Relaxed structures: Pnma YScO3(100) on F-43m GaP(110)

1 cell of YScO3(100) on 2 of GaP(110), with [001] along [001]; the film is strained by +0.3% and −2.6% in the plane and +0.9% along its normal. The learned potential PET-MAD placed the film on the substrate, for up to three pairs of terminations. DFT then relaxed up to 6 Å on each side of the interface, with the rest of the substrate held and the rest of the film rigid, and the same atoms of each slab alone.

The interface (20 Ga, 42 O, 20 P, 14 Sc and 14 Y atoms), relaxed in r2SCAN+rVV10:
110
Lattice="0 5.4344 0 -7.6854 0 0 0 0 51.2" pbc="T T F"
P -3.849 1.202 6.521
P -0.006 1.202 6.521
Ga -5.77 2.338 7.121
Ga -1.927 2.338 7.121
Ga -3.843 0.001 8.57
Ga -0.001 0.001 8.57
P -5.766 4.078 8.656
P -1.924 4.078 8.656
P -3.843 1.336 10.548
P -0.001 1.336 10.548
Ga -5.763 2.704 10.585
Ga -1.92 2.704 10.585
Ga -3.843 0 12.484
Ga 0 0 12.484
P -5.764 4.076 12.484
P -1.921 4.076 12.484
P -3.843 1.359 14.405
P 0 1.359 14.405
Ga -5.764 2.717 14.405
Ga -1.921 2.717 14.405
Ga -3.843 0 16.326
Ga 0 0 16.326
P -5.764 4.076 16.326
P -1.921 4.076 16.326
P -3.843 1.359 18.248
P 0 1.359 18.248
Ga -5.764 2.717 18.248
Ga -1.921 2.717 18.248
P -1.921 4.09 20.142
P -5.764 4.059 20.192
Ga -7.672 5.433 20.174
Ga -3.856 5.433 20.174
Ga -1.922 2.717 22.035
P -3.842 1.361 22.1
P -0.002 1.361 22.1
Ga -5.764 2.714 22.141
Ga -3.734 5.332 23.93
Ga -0.11 5.332 23.93
P -1.922 3.87 24.022
P -5.765 4 24.138
O -3.634 0.739 25.661
O -0.212 0.739 25.662
Y -5.765 5.418 26.536
Sc -3.777 2.59 26.591
Sc -0.07 2.59 26.59
O -1.923 3.222 26.877
O -5.766 2.07 26.959
Y -1.924 5.383 27.042
O -7.204 4.258 27.754
O -4.326 4.258 27.755
O -3.399 1.538 28.356
O -0.447 1.539 28.356
Y -5.766 2.724 29.107
O -1.922 4.694 29.233
Sc -3.84 5.327 29.531
Sc -0.005 5.327 29.526
O -5.765 0.597 29.779
Y -1.924 2.554 29.771
O -7.187 3.635 30.593
O -4.347 3.633 30.592
O -3.336 0.924 31.254
O -0.492 0.924 31.258
O -1.927 3.329 32.022
Y -5.774 5.251 31.978
Sc -3.846 2.619 32.358
Sc -0.003 2.621 32.358
O -5.766 1.915 32.693
Y -1.915 5.423 32.733
O -7.198 4.321 33.453
O -4.353 4.317 33.458
O -3.355 1.603 34.143
O -0.51 1.603 34.14
Y -5.759 2.709 34.864
O -1.921 4.633 34.905
Sc -3.845 5.339 35.239
Sc -0.001 5.34 35.238
O -5.768 0.613 35.574
Y -1.933 2.534 35.618
O -7.176 3.645 36.344
O -4.334 3.64 36.338
O -3.336 0.924 37.021
O -0.492 0.924 37.024
Y -5.774 5.251 37.744
O -1.927 3.329 37.788
Sc -3.846 2.619 38.124
Sc -0.003 2.621 38.124
O -5.766 1.915 38.459
Y -1.915 5.423 38.499
O -7.198 4.321 39.22
O -4.353 4.317 39.224
O -3.339 1.588 39.867
O -0.508 1.589 39.867
Y -5.767 2.718 40.6
O -1.926 4.651 40.74
Sc -7.671 5.372 41.005
Sc -3.865 5.372 41
O -5.768 0.639 41.37
Y -1.926 2.488 41.392
O -7.207 3.635 42.049
O -4.328 3.635 42.05
O -3.342 1.029 42.715
O -0.51 1.03 42.714
Y -5.766 5.413 43.637
O -1.924 3.127 43.657
Sc -7.57 2.793 43.814
Sc -3.964 2.792 43.815
Y -1.926 5.252 44.018
O -5.767 2.019 44.285
O -7.545 4.6 44.683
O -3.99 4.598 44.686

The strained slab of Pnma YScO3(100) alone (42 O, 14 Sc and 14 Y atoms), relaxed in r2SCAN+rVV10:
70
Lattice="0 5.4344 0 -7.6854 0 0 0 0 32" pbc="T T F"
O -3.696 0.622 6.556
O -0.15 0.622 6.556
O -1.923 3.202 6.95
Y -5.765 5.401 7.211
Sc -3.722 2.425 7.423
Sc -0.124 2.425 7.423
O -5.766 2.1 7.566
Y -1.924 5.239 7.608
O -7.185 4.184 8.516
O -4.345 4.184 8.517
O -3.364 1.577 9.19
O -0.482 1.578 9.19
Y -5.766 2.723 9.84
O -1.923 4.572 9.87
Sc -3.826 5.275 10.236
Sc -0.019 5.275 10.232
O -5.765 0.562 10.482
Y -1.923 2.494 10.646
O -7.185 3.622 11.366
O -4.351 3.622 11.366
O -3.336 0.893 12.014
O -0.492 0.893 12.018
Y -5.774 5.22 12.738
O -1.927 3.298 12.782
Sc -3.846 2.588 13.118
Sc -0.003 2.59 13.118
O -5.766 1.884 13.453
Y -1.915 5.392 13.493
O -7.198 4.29 14.214
O -4.353 4.286 14.218
O -3.355 1.572 14.903
O -0.51 1.572 14.9
Y -5.759 2.678 15.624
O -1.921 4.602 15.665
Sc -3.845 5.308 15.999
Sc -0.001 5.309 15.998
O -5.768 0.582 16.334
Y -1.933 2.503 16.378
O -7.176 3.614 17.105
O -4.334 3.609 17.099
O -3.336 0.893 17.781
O -0.492 0.893 17.784
O -1.927 3.298 18.549
Y -5.774 5.22 18.504
Sc -3.846 2.588 18.884
Sc -0.003 2.59 18.884
O -5.766 1.884 19.219
Y -1.915 5.392 19.26
O -7.198 4.29 19.98
O -4.353 4.286 19.984
O -3.339 1.557 20.628
O -0.508 1.558 20.628
Y -5.767 2.687 21.36
O -1.926 4.62 21.501
Sc -7.671 5.341 21.765
Sc -3.865 5.341 21.76
O -5.768 0.608 22.13
Y -1.926 2.457 22.152
O -7.207 3.604 22.81
O -4.328 3.604 22.811
O -3.342 0.998 23.475
O -0.509 0.999 23.474
O -1.924 3.096 24.417
Y -5.766 5.382 24.398
Sc -7.57 2.762 24.574
Sc -3.964 2.761 24.575
Y -1.925 5.221 24.779
O -5.767 1.988 25.046
O -7.545 4.569 25.443
O -3.99 4.567 25.447
